Relaxed structures from a DFT study of the coincidence interface of Al3Sc(111) with N-terminated wurtzite AlN(000-1)

They can include metastable forms and reference structures, such as a clean host or a free molecule. Learned potentials proposed many of the starting structures, and made any amorphous part.

A periodic cell (Al133N52Sc27), relaxed in r2SCAN with the first 42 atoms held:
212
Lattice="11.5584 0 0 -5.7792 10.0099 0 0.4357 -1.8215 26.6868" pbc="T T T"
Al 1.78 1.405 1.318
Al 4.687 1.388 1.32
Al -2.556 8.887 1.324
Al 7.614 1.4 1.419
Al 10.503 1.416 1.388
Al 6.117 3.84 1.393
Al 0.305 3.927 1.421
Sc 3.177 3.896 1.417
Al 7.553 6.346 1.423
Al -1.148 6.42 1.394
Al 4.639 6.359 1.357
Al 1.773 6.45 1.355
Sc 0.366 8.942 1.42
Al 3.285 8.886 1.351
Sc 6.151 8.853 1.415
Sc 9.008 3.891 1.507
Al 9.463 2.091 24.745
N 8.093 0.797 24.808
N -0.288 1.554 24.81
N -2.54 3.924 24.812
N 3.678 5.422 24.849
N 10.3 -1.495 24.855
N 1.896 -0.734 24.867
N 5.02 0.044 24.866
N 2.839 2.342 24.927
N 5.932 3.157 24.853
N 0.586 4.606 24.862
N 6.767 6.238 24.929
N -1.651 6.96 24.868
N 1.432 7.695 24.923
Al 8.54 -0.987 25.474
Al 0.093 -0.245 25.464
Al 3.24 0.523 25.462
Al 6.345 1.363 25.459
Al 1.031 2.829 25.488
Al 4.173 3.673 25.47
Al 7.252 4.425 25.482
Al -1.172 5.153 25.466
Al 1.919 5.875 25.468
Al 4.947 6.727 25.464
Al -3.413 7.491 25.463
Al -0.34 8.261 25.459
Al 4.682 9.718 3.749
Sc 0.358 2.23 3.809
Al 3.225 2.204 3.766
Sc 6.117 2.174 3.812
Al 9.02 2.203 3.803
Al -1.122 4.727 3.808
Al 1.771 4.728 3.773
Al 4.663 4.694 3.756
Al 7.54 4.69 3.807
Sc -2.59 7.219 3.81
Al 0.321 7.223 3.751
Sc 3.22 7.211 3.813
Al 6.097 7.196 3.767
Al -4.002 9.72 3.766
Al -1.118 9.713 3.765
Al 1.798 9.712 3.768
Al 0.33 0.528 6.146
Sc 3.216 0.523 6.148
Sc 8.998 0.515 6.146
Sc 0.326 5.541 6.148
Al -4.021 8.03 6.141
Al -1.126 8.034 6.149
Al 6.105 0.524 6.156
Al -1.12 3.03 6.167
Al 1.775 3.032 6.156
Al 4.658 3.019 6.17
Al 7.545 3.019 6.178
Al -2.575 5.526 6.169
Al 3.211 5.531 6.169
Sc 6.09 5.523 6.154
Al 1.774 8.031 6.157
Al 4.654 8.023 6.154
Al 1.759 1.345 8.505
Al 4.658 1.348 8.538
Al 7.536 1.338 8.541
Al 10.423 1.335 8.506
Al 0.324 3.865 8.517
Al -1.123 6.349 8.523
Al 1.769 6.348 8.544
Al 7.516 6.34 8.525
Al -2.578 8.842 8.508
Sc 0.318 8.847 8.512
Al 3.205 8.839 8.534
Sc 6.091 8.839 8.501
Sc 3.207 3.844 8.567
Al 6.084 3.847 8.565
Sc 8.979 3.849 8.56
Al 4.643 6.342 8.554
Sc 0.295 2.209 10.825
Al 7.489 -0.353 10.921
Al 1.771 -0.307 10.864
Al 4.581 -0.343 10.889
Al 10.424 -0.322 10.883
Al 8.979 2.17 10.92
Al -1.138 4.677 10.928
Al 1.776 4.651 10.946
Sc -2.628 7.134 10.867
Al 0.284 7.17 10.899
Al 3.195 2.094 10.974
Sc 6.11 2.159 10.959
Al 4.648 4.641 10.995
Al 7.519 4.674 10.962
Sc 3.194 7.159 10.973
Al 6.075 7.203 10.952
Al 0.416 0.595 13.064
Al -1.32 8.018 13.123
Al 5.845 0.257 13.228
Sc 8.906 0.512 13.298
Al 4.55 2.756 13.346
Al 1.889 2.936 13.276
Al -1.097 3.031 13.252
Al 7.699 3.072 13.29
Al -2.555 5.509 13.334
Sc 0.351 5.463 13.306
Al 1.695 7.965 13.318
Al 4.641 8.103 13.299
Al -4.089 8.261 13.253
Al 3.235 5.396 13.441
Sc 6.119 5.528 13.415
Sc 3.192 0.487 15.147
Sc 0.069 -0.496 15.531
Sc 6.413 1.696 15.486
Sc -0.086 8.377 15.527
Al 0.644 2.76 15.559
Al 4.526 4.03 15.586
Al 1.9 6.204 15.647
Al -3.184 7.38 15.579
Al 9.41 2.225 15.667
Al 7.565 4.469 15.682
Al -1.222 5.068 15.673
Al 4.735 6.734 15.672
Al 2.948 8.883 15.672
N 3.249 0.588 17.352
N 1.005 2.887 17.471
N 4.158 3.702 17.459
N -3.413 7.483 17.512
N 8.577 -0.961 17.625
N 0.135 -0.218 17.607
N 6.379 1.378 17.567
N 9.47 2.099 17.617
N 7.286 4.454 17.607
N -1.175 5.189 17.605
N 1.912 5.956 17.574
N 5.018 6.726 17.598
N -0.3 8.287 17.596
Al 2.812 2.373 17.949
Al 1.949 -0.704 18.017
Al 5.01 0.094 18.024
Al 8.138 0.829 18.116
Al -0.311 1.579 18.088
Al 5.931 3.179 18.086
Al -2.508 3.903 18.121
Al 0.598 4.673 18.074
Al 3.678 5.457 18.099
Al 6.803 6.237 18.085
Al -1.626 6.994 18.079
Al 1.469 7.757 18.108
Al 4.57 8.519 18.12
N 1.942 -0.713 19.94
N 5.008 0.072 19.946
N 2.815 2.364 19.888
N 8.138 0.83 20.042
N -0.305 1.599 20.015
N 5.905 3.159 19.978
N -2.526 3.896 20.044
N 0.594 4.66 19.979
N 3.686 5.437 19.996
N 6.803 6.237 19.985
N -1.648 6.986 19.983
N 1.46 7.742 20.001
N 4.574 8.515 20.013
Al 8.571 -0.995 20.524
Al 0.154 -0.224 20.484
Al 3.246 0.579 20.498
Al 6.332 1.351 20.493
Al 1.058 2.875 20.499
Al 4.124 3.641 20.514
Al 7.237 4.444 20.514
Al -1.177 5.197 20.509
Al 1.908 5.951 20.531
Al 5.024 6.721 20.531
Al -3.416 7.504 20.52
Al -0.319 8.28 20.5
Al 9.477 2.104 20.565
N 8.551 -1.014 22.421
N 0.146 -0.242 22.392
N 3.236 0.568 22.411
N 6.319 1.343 22.396
N 1.072 2.861 22.402
N 4.131 3.634 22.415
N 7.225 4.45 22.414
N -1.175 5.201 22.408
N 1.904 5.94 22.43
N 5.013 6.719 22.43
N -3.425 7.491 22.427
N -0.317 8.272 22.416
N 9.471 2.098 22.558
Al 8.047 0.747 22.9
Al -0.206 1.547 22.903
Al -2.556 4.002 22.905
Al 10.337 -1.499 22.959
Al 1.915 -0.731 22.965
Al 5.006 0.05 22.962
Al 2.831 2.354 23
Al 5.911 3.146 22.961
Al 0.59 4.646 22.969
Al 3.683 5.431 22.96
Al 6.78 6.236 22.996
Al -1.642 6.988 22.964
Al 1.442 7.716 22.989

A periodic cell (Al133N52Sc27), relaxed in r2SCAN with the first 42 atoms held:
212
Lattice="11.5584 0 0 -5.7792 10.0099 0 0.4357 -1.8215 26.6868" pbc="T T T"
Al 1.78 1.405 1.318
Al 4.687 1.388 1.32
Al -2.556 8.887 1.324
Al 7.614 1.4 1.419
Al 10.503 1.416 1.388
Al 6.117 3.84 1.393
Al 0.305 3.927 1.421
Sc 3.177 3.896 1.417
Al 7.553 6.346 1.423
Al -1.148 6.42 1.394
Al 4.639 6.359 1.357
Al 1.773 6.45 1.355
Sc 0.366 8.942 1.42
Al 3.285 8.886 1.351
Sc 6.151 8.853 1.415
Sc 9.008 3.891 1.507
Al 9.463 2.091 24.745
N 8.093 0.797 24.808
N -0.288 1.554 24.81
N -2.54 3.924 24.812
N 3.678 5.422 24.849
N 10.3 -1.495 24.855
N 1.896 -0.734 24.867
N 5.02 0.044 24.866
N 2.839 2.342 24.927
N 5.932 3.157 24.853
N 0.586 4.606 24.862
N 6.767 6.238 24.929
N -1.651 6.96 24.868
N 1.432 7.695 24.923
Al 8.54 -0.987 25.474
Al 0.093 -0.245 25.464
Al 3.24 0.523 25.462
Al 6.345 1.363 25.459
Al 1.031 2.829 25.488
Al 4.173 3.673 25.47
Al 7.252 4.425 25.482
Al -1.172 5.153 25.466
Al 1.919 5.875 25.468
Al 4.947 6.727 25.464
Al -3.413 7.491 25.463
Al -0.34 8.261 25.459
Sc 0.389 2.246 3.814
Al 3.256 2.221 3.765
Sc 6.152 2.192 3.807
Al 9.057 2.22 3.805
Al -1.09 4.744 3.805
Al 1.798 4.747 3.769
Al 4.693 4.712 3.751
Al 7.575 4.71 3.807
Sc -2.559 7.239 3.81
Al 0.353 7.24 3.75
Sc 3.255 7.23 3.812
Al 6.13 7.216 3.772
Al -3.971 9.737 3.766
Al -1.087 9.73 3.766
Al 1.83 9.727 3.767
Al 4.714 9.737 3.754
Al 6.167 0.547 6.14
Sc 3.27 0.558 6.147
Al 4.716 3.052 6.147
Sc 0.386 5.569 6.147
Sc 6.149 5.557 6.147
Al -1.07 8.066 6.145
Sc 9.062 0.548 6.152
Al 0.388 0.559 6.17
Al -1.056 3.059 6.178
Al 1.825 3.06 6.156
Al 7.612 3.051 6.167
Al -2.513 5.559 6.166
Al 3.268 5.565 6.156
Al -3.962 8.066 6.155
Al 1.835 8.064 6.153
Al 4.715 8.061 6.168
Al 1.834 1.394 8.538
Al 4.742 1.39 8.507
Al 7.642 1.373 8.523
Al 0.405 3.891 8.542
Sc 3.29 3.896 8.512
Al 6.174 3.897 8.522
Al -1.035 6.393 8.506
Al 1.853 6.399 8.534
Al 4.728 6.402 8.542
Al 7.603 6.391 8.515
Al -2.491 8.895 8.503
Sc 0.41 8.899 8.499
Al 10.516 1.38 8.564
Sc 9.068 3.886 8.559
Al 3.297 8.894 8.552
Sc 6.179 8.899 8.566
Sc -2.506 7.194 10.823
Al 4.714 -0.278 10.861
Al 7.615 -0.308 10.949
Al 3.337 2.172 10.89
Sc 6.246 2.199 10.861
Al -1.036 4.724 10.919
Al 1.893 4.694 10.922
Al 4.76 4.704 10.898
Al 7.631 4.717 10.927
Al 0.4 7.222 10.882
Al 6.196 7.253 10.944
Al 10.547 -0.262 10.993
Al 1.921 -0.246 10.972
Sc 0.407 2.244 10.963
Al 9.083 2.207 10.961
Sc 3.314 7.228 10.97
Al 4.827 2.893 13.117
Al -1.175 8.11 13.061
Al 2.187 2.964 13.233
Al 6.003 0.376 13.253
Al 7.616 3.071 13.326
Al -1.183 3.161 13.294
Sc 0.434 5.489 13.299
Al 3.367 5.529 13.32
Al -2.523 5.577 13.25
Sc 6.207 5.614 13.306
Al 1.777 8.011 13.296
Al -3.931 8.208 13.265
Al 0.666 0.587 13.351
Sc 9.044 0.564 13.415
Al 4.823 8.145 13.433
Sc 3.318 0.552 15.147
Sc 0.65 2.713 15.485
Sc 3.911 3.777 15.528
Al -3.187 7.204 15.545
Sc -0.046 8.357 15.518
Al 11.138 -0.085 15.597
Al 6.32 1.584 15.599
Al 4.791 6.596 15.648
Al 9.228 2.328 15.688
Al 7.317 4.424 15.674
Al -1.311 5.045 15.66
Al 1.949 6.164 15.66
Al 2.906 8.787 15.686
N 3.198 0.541 17.352
N 0.044 -0.221 17.479
N 6.342 1.336 17.541
N -3.46 7.461 17.451
N 8.548 -0.985 17.62
N 9.392 2.1 17.616
N 0.944 2.846 17.563
N 4.08 3.635 17.598
N 7.203 4.422 17.606
N -1.228 5.171 17.607
N 1.877 5.936 17.603
N 4.991 6.709 17.577
N -0.329 8.262 17.583
Al 1.872 -0.732 17.951
Al 4.966 0.057 18.018
Al 2.745 2.313 18.019
Al 8.093 0.804 18.117
Al -0.39 1.574 18.11
Al 5.864 3.135 18.082
Al -2.578 3.901 18.122
Al 0.55 4.655 18.089
Al 3.65 5.43 18.115
Al 6.762 6.216 18.071
Al -1.666 6.981 18.062
Al 1.436 7.73 18.113
Al 4.541 8.489 18.099
N 1.88 -0.732 19.894
N 4.974 0.053 19.94
N 2.769 2.322 19.938
N 8.1 0.81 20.039
N -0.359 1.566 20.021
N 5.883 3.125 19.985
N -2.563 3.886 20.044
N 0.556 4.652 19.995
N 3.662 5.431 20.012
N 6.775 6.22 19.974
N -1.686 6.98 19.97
N 1.431 7.732 20.005
N 4.552 8.502 19.994
Al 8.546 -1.01 20.521
Al 0.118 -0.244 20.503
Al 3.204 0.545 20.497
Al 6.298 1.33 20.507
Al 1.015 2.857 20.495
Al 4.095 3.617 20.499
Al 7.201 4.425 20.512
Al -1.214 5.19 20.507
Al 1.881 5.938 20.534
Al 5.001 6.708 20.532
Al -3.454 7.493 20.508
Al -0.348 8.266 20.498
Al 9.431 2.091 20.57
N 8.538 -1.023 22.419
N 0.129 -0.253 22.398
N 3.215 0.545 22.41
N 6.301 1.329 22.404
N 1.045 2.852 22.402
N 4.113 3.623 22.411
N 7.204 4.443 22.414
N -1.197 5.197 22.407
N 1.887 5.932 22.433
N 5 6.714 22.431
N -3.444 7.485 22.418
N -0.334 8.261 22.415
N 9.451 2.091 22.558
Al 8.032 0.738 22.905
Al -0.223 1.54 22.904
Al -2.575 3.998 22.905
Al 10.322 -1.509 22.965
Al 1.9 -0.742 22.972
Al 4.989 0.038 22.964
Al 2.814 2.343 22.991
Al 5.892 3.138 22.96
Al 0.572 4.639 22.966
Al 3.669 5.42 22.956
Al 6.765 6.23 22.996
Al -1.659 6.982 22.963
Al 1.427 7.708 22.988

A slab (Al133N52Sc27), relaxed in r2SCAN with the first 42 atoms held:
212
Lattice="11.5584 0 0 -5.7792 10.0099 0 0 0 37.9749" pbc="T T F"
N 8.093 0.797 13.926
N -0.288 1.554 13.927
Al 9.463 2.091 13.863
N 9.018 3.924 13.93
N 5.02 0.044 13.984
N 2.839 2.342 14.045
N 5.932 3.157 13.971
N 0.586 4.606 13.98
N 3.678 5.422 13.967
N 6.767 6.238 14.047
N -1.651 6.96 13.985
N 1.432 7.695 14.041
N 4.521 8.515 13.973
N -3.883 9.276 13.985
Al 3.24 0.523 14.58
Al 6.345 1.363 14.577
Al 1.031 2.829 14.605
Al 4.173 3.673 14.588
Al 7.252 4.425 14.599
Al -1.172 5.153 14.583
Al 1.919 5.875 14.585
Al 4.947 6.727 14.581
Al -3.413 7.491 14.58
Al -0.34 8.261 14.576
Al 2.761 9.023 14.592
Al 5.872 9.765 14.581
Al -2.12 7.066 17.128
Al -3.563 9.593 17.122
Al -0.656 9.577 17.125
Al 6.552 2.018 17.197
Al 0.74 2.106 17.225
Sc 3.612 2.074 17.222
Al 5.075 4.538 17.162
Al 7.989 4.525 17.227
Al -0.712 4.599 17.198
Al 2.209 4.629 17.16
Sc 6.587 7.032 17.219
Sc 0.801 7.121 17.224
Al 3.72 7.064 17.156
Al 2.271 9.589 17.223
Al 5.159 9.605 17.192
Sc 9.444 2.069 17.312
N 3.237 0.548 7.058
N 6.353 1.32 7.128
N 1.012 2.853 7.108
N 4.129 3.63 7.058
N 7.244 4.402 7.109
N -1.211 5.165 7.121
N 1.901 5.936 7.058
N 5.012 6.713 7.058
N -3.432 7.481 7.058
N -0.322 8.249 7.059
N 2.786 9.024 7.114
N 5.901 9.793 7.125
Al 5.014 0.035 7.312
N 9.46 2.09 7.308
Al 2.797 2.345 7.303
Al 5.907 3.12 7.313
Al 0.57 4.652 7.311
Al 3.681 5.426 7.306
Al 6.791 6.202 7.304
Al -1.655 6.967 7.312
Al 1.454 7.732 7.305
Al 4.565 8.507 7.314
Al -3.875 9.277 7.312
Al 8.112 0.793 7.353
Al -0.301 1.571 7.352
Al 9.011 3.906 7.351
N 5.003 0.026 9.306
Al 9.461 2.091 9.337
N 2.815 2.338 9.294
N 5.895 3.133 9.308
N 0.586 4.655 9.306
N 3.68 5.426 9.299
N 6.787 6.221 9.295
N -1.658 6.98 9.305
N 1.439 7.719 9.297
N 4.561 8.491 9.309
N -3.861 9.271 9.305
N 8.113 0.792 9.425
N -0.299 1.572 9.421
N 9.01 3.907 9.42
Al 6.321 1.329 9.623
Al 1.046 2.866 9.635
Al 7.217 4.425 9.635
Al -1.187 5.189 9.627
Al 2.78 8.989 9.633
Al 5.91 9.761 9.624
Al 3.237 0.546 9.659
Al 4.124 3.633 9.655
Al 1.905 5.937 9.656
Al 5.011 6.706 9.656
Al -3.43 7.482 9.659
Al -0.325 8.25 9.658
N 3.231 0.549 11.625
N 6.307 1.34 11.595
N 1.064 2.865 11.606
N 4.126 3.633 11.615
N 7.208 4.441 11.606
N -1.171 5.196 11.597
N 1.904 5.935 11.617
N 5.009 6.708 11.618
N -3.429 7.474 11.626
N -0.319 8.255 11.625
N 2.771 8.974 11.606
N 5.909 9.744 11.595
Al 8.081 0.772 11.885
Al -0.264 1.554 11.89
N 9.462 2.092 11.853
Al 9.008 3.946 11.893
Al 5.011 0.043 12.033
Al 5.906 3.137 12.032
Al 0.584 4.642 12.038
Al 3.679 5.425 12.03
Al -1.647 6.967 12.035
Al 1.444 7.711 12.048
Al 4.551 8.5 12.032
Al -3.879 9.269 12.035
Al 2.82 2.346 12.051
Al 6.778 6.22 12.052
Sc 0.804 0.428 19.636
Al 3.673 0.389 19.575
Sc 6.564 0.367 19.632
Al 9.47 0.385 19.61
Al -0.666 2.932 19.613
Al 2.208 2.932 19.578
Al 5.118 2.895 19.56
Al 7.974 2.895 19.611
Sc -2.148 5.419 19.638
Al 0.764 5.409 19.56
Sc 3.668 5.409 19.642
Al 6.541 5.381 19.577
Al -3.547 7.926 19.576
Al -0.684 7.91 19.575
Al 2.251 7.909 19.576
Al 5.118 7.925 19.557
Al -0.655 1.237 21.987
Al 2.219 1.24 21.975
Al 5.113 1.231 21.969
Al 8.001 1.232 21.982
Al -2.118 3.747 21.988
Al 3.664 3.745 21.975
Sc 6.544 3.734 21.974
Sc 0.78 3.752 21.97
Al -3.56 6.238 21.983
Al -0.675 6.242 21.972
Al 2.23 6.24 21.976
Al 5.111 6.238 21.983
Sc -2.109 8.744 21.969
Al 0.782 8.742 21.971
Sc 3.674 8.738 21.97
Al -4.997 8.751 21.979
Al 0.774 2.073 24.344
Sc 3.665 2.072 24.338
Al 2.223 4.576 24.346
Al 5.108 4.576 24.343
Al -2.116 7.068 24.34
Sc 0.78 7.077 24.335
Al 3.674 7.07 24.338
Al -3.563 9.577 24.33
Al -0.663 9.583 24.335
Al 2.229 9.581 24.344
Al 5.116 9.58 24.341
Al 6.56 2.08 24.353
Sc 9.449 2.072 24.357
Al -0.668 4.569 24.354
Al 8 4.569 24.354
Sc 6.56 7.072 24.366
Sc 0.773 0.396 26.709
Al 3.658 0.382 26.686
Sc 6.565 0.415 26.679
Al 9.456 0.415 26.739
Al -0.681 2.898 26.74
Al 2.225 2.895 26.715
Al 5.122 2.932 26.712
Sc -2.109 5.401 26.719
Al 0.78 5.415 26.707
Sc 3.669 5.413 26.728
Al 6.564 5.38 26.746
Al -3.542 7.908 26.737
Al -0.677 7.916 26.69
Al 2.241 7.914 26.697
Al 5.115 7.913 26.733
Al 7.997 2.913 26.755
Al 4.998 1.306 28.931
Al 0.784 8.659 28.925
Sc 0.785 3.744 29.032
Al 2.175 1.21 29.136
Al 8.116 1.321 29.144
Al 3.656 3.788 29.147
Al -3.542 6.208 29.123
Al -0.658 6.247 29.089
Al 2.243 6.242 29.126
Al 5.103 6.224 29.136
Sc 3.654 8.746 29.086
Al -4.982 8.751 29.111
Sc -2.065 8.769 29.129
Al -0.67 1.232 29.237
Al -2.09 3.733 29.248
Sc 6.531 3.716 29.22
Al 6.351 0.32 30.969
Sc 3.789 2.002 31.408
Al -2.128 6.824 31.407
Sc 0.774 7.261 31.4
Al 5.24 9.57 31.424
Al 0.818 2.042 31.507
Al -0.476 4.655 31.478
Al 3.69 7.034 31.475
Sc 6.573 6.997 31.452
Al -3.666 9.591 31.546
Al 2.213 4.582 31.605
Al 4.899 4.649 31.579

A slab (Al133N52Sc27, net moment 6.5 μB), relaxed in r2SCAN with the first 42 atoms held:
212
Lattice="11.5584 0 0 -5.7792 10.0099 0 0 0 37.9749" pbc="T T F"
N 8.093 0.797 13.926
N -0.288 1.554 13.927
Al 9.463 2.091 13.863
N 9.018 3.924 13.93
N 5.02 0.044 13.984
N 2.839 2.342 14.045
N 5.932 3.157 13.971
N 0.586 4.606 13.98
N 3.678 5.422 13.967
N 6.767 6.238 14.047
N -1.651 6.96 13.985
N 1.432 7.695 14.041
N 4.521 8.515 13.973
N -3.883 9.276 13.985
Al 3.24 0.523 14.58
Al 6.345 1.363 14.577
Al 1.031 2.829 14.605
Al 4.173 3.673 14.588
Al 7.252 4.425 14.599
Al -1.172 5.153 14.583
Al 1.919 5.875 14.585
Al 4.947 6.727 14.581
Al -3.413 7.491 14.58
Al -0.34 8.261 14.576
Al 2.761 9.023 14.592
Al 5.872 9.765 14.581
Al -2.12 7.066 17.128
Al -3.563 9.593 17.122
Al -0.656 9.577 17.125
Al 6.552 2.018 17.197
Al 0.74 2.106 17.225
Sc 3.612 2.074 17.222
Al 5.075 4.538 17.162
Al 7.989 4.525 17.227
Al -0.712 4.599 17.198
Al 2.209 4.629 17.16
Sc 6.587 7.032 17.219
Sc 0.801 7.121 17.224
Al 3.72 7.064 17.156
Al 2.271 9.589 17.223
Al 5.159 9.605 17.192
Sc 9.444 2.069 17.312
N 3.24 0.55 6.938
N 6.351 1.312 6.949
N 4.125 3.631 6.931
N 7.238 4.4 6.948
N 1.893 5.927 6.936
N 5.008 6.716 6.897
N -3.432 7.481 6.938
N -0.328 8.248 6.914
N 0.999 2.846 6.978
N -1.212 5.171 6.96
N 2.787 9.017 6.956
N 5.895 9.794 7.004
Al 5.07 0.016 7.232
N 9.462 2.09 7.207
Al 0.52 4.604 7.244
Al 3.721 5.473 7.25
Al 6.729 6.217 7.247
Al -1.601 6.953 7.238
Al 4.617 8.488 7.24
Al 8.088 0.834 7.268
Al -0.295 1.562 7.254
Al 2.734 2.363 7.259
Al 5.919 3.054 7.254
Al 9.06 3.909 7.27
Al 1.394 7.745 7.254
Al -3.929 9.295 7.273
N 4.982 0.037 9.206
Al 9.454 2.083 9.227
N 2.842 2.329 9.194
N 5.896 3.166 9.194
N 0.591 4.682 9.211
N 3.657 5.402 9.196
N 6.807 6.215 9.189
N -1.681 6.985 9.209
N 1.465 7.715 9.192
N 4.525 8.495 9.212
N -3.843 9.263 9.21
N 8.105 0.757 9.284
N 8.977 3.917 9.282
N -0.305 1.581 9.352
Al 6.32 1.326 9.58
Al 1.042 2.873 9.586
Al -1.201 5.192 9.592
Al 5.002 6.709 9.599
Al -0.334 8.254 9.603
Al 5.894 9.768 9.573
Al 3.244 0.542 9.691
Al 4.126 3.63 9.684
Al 7.219 4.434 9.686
Al 1.9 5.936 9.687
Al -3.424 7.479 9.691
Al 2.78 8.988 9.691
N 6.31 1.343 11.545
N 5.909 9.74 11.548
N 3.227 0.551 11.613
N 1.07 2.869 11.56
N 4.128 3.632 11.6
N 7.209 4.442 11.598
N -1.181 5.19 11.554
N 1.904 5.939 11.605
N 5.008 6.704 11.565
N -3.435 7.475 11.614
N -0.317 8.253 11.576
N 2.763 8.981 11.605
Al 8.074 0.779 11.941
Al -0.272 1.557 11.868
N 9.45 2.096 11.852
Al 9.01 3.948 11.95
Al 5.015 0.041 12.038
Al 0.578 4.636 12.041
Al 3.682 5.429 12.049
Al -1.644 6.965 12.041
Al 4.556 8.501 12.036
Al 2.81 2.349 12.076
Al 5.909 3.131 12.054
Al 6.769 6.224 12.078
Al 1.436 7.714 12.076
Al -3.89 9.273 12.054
Sc 0.804 0.427 19.633
Al 3.672 0.39 19.573
Sc 6.564 0.367 19.629
Al 9.47 0.387 19.609
Al -0.668 2.931 19.612
Al 2.209 2.93 19.576
Al 5.115 2.894 19.558
Al 7.975 2.894 19.61
Sc -2.148 5.419 19.635
Al 0.764 5.411 19.558
Sc 3.668 5.409 19.636
Al 6.542 5.382 19.575
Al -3.548 7.925 19.574
Al -0.683 7.91 19.573
Al 2.25 7.908 19.574
Al 5.119 7.924 19.555
Al -0.655 1.237 21.985
Al 2.219 1.24 21.971
Al 5.112 1.231 21.966
Al 8.001 1.231 21.98
Al -2.119 3.747 21.986
Al 3.664 3.745 21.972
Sc 6.543 3.733 21.968
Sc 0.78 3.753 21.965
Al -3.56 6.238 21.98
Al -0.676 6.243 21.97
Al 2.23 6.24 21.973
Al 5.111 6.237 21.98
Sc -2.109 8.744 21.964
Al 0.782 8.741 21.968
Sc 3.674 8.738 21.965
Al -4.997 8.751 21.976
Al 0.774 2.073 24.34
Sc 3.665 2.072 24.335
Al 6.56 2.08 24.349
Al 2.223 4.576 24.342
Al 5.108 4.576 24.339
Al 8 4.569 24.35
Al -2.115 7.068 24.337
Sc 0.78 7.077 24.332
Al 3.674 7.07 24.334
Al -3.562 9.577 24.327
Al -0.663 9.583 24.332
Al 2.23 9.581 24.341
Al 5.116 9.58 24.338
Sc 9.449 2.072 24.354
Al -0.668 4.569 24.35
Sc 6.56 7.072 24.363
Sc 0.773 0.395 26.706
Al 3.659 0.382 26.683
Sc 6.565 0.415 26.675
Al 9.456 0.415 26.736
Al -0.681 2.898 26.736
Al 2.225 2.894 26.712
Al 5.122 2.931 26.709
Sc -2.109 5.401 26.716
Al 0.78 5.416 26.704
Sc 3.669 5.413 26.725
Al 6.564 5.38 26.743
Al -3.542 7.908 26.733
Al -0.676 7.915 26.686
Al 2.24 7.914 26.694
Al 5.116 7.913 26.729
Al 7.997 2.913 26.752
Al 4.999 1.305 28.929
Al 0.784 8.661 28.923
Sc 0.785 3.743 29.029
Al 2.176 1.21 29.133
Al 8.116 1.321 29.14
Al 3.655 3.788 29.145
Al -3.541 6.207 29.119
Al -0.657 6.248 29.086
Al 2.243 6.242 29.123
Al 5.103 6.224 29.133
Sc 3.654 8.746 29.082
Al -4.981 8.75 29.107
Sc -2.064 8.769 29.124
Al -0.67 1.231 29.234
Al -2.09 3.733 29.245
Sc 6.531 3.715 29.216
Al 6.354 0.322 30.967
Sc 3.79 2.001 31.405
Al -2.128 6.828 31.404
Sc 6.573 6.996 31.448
Sc 0.774 7.263 31.397
Al 5.242 9.569 31.42
Al 0.819 2.04 31.503
Al -0.477 4.658 31.474
Al 3.69 7.033 31.471
Al -3.664 9.588 31.542
Al 2.213 4.581 31.6
Al 4.898 4.648 31.575
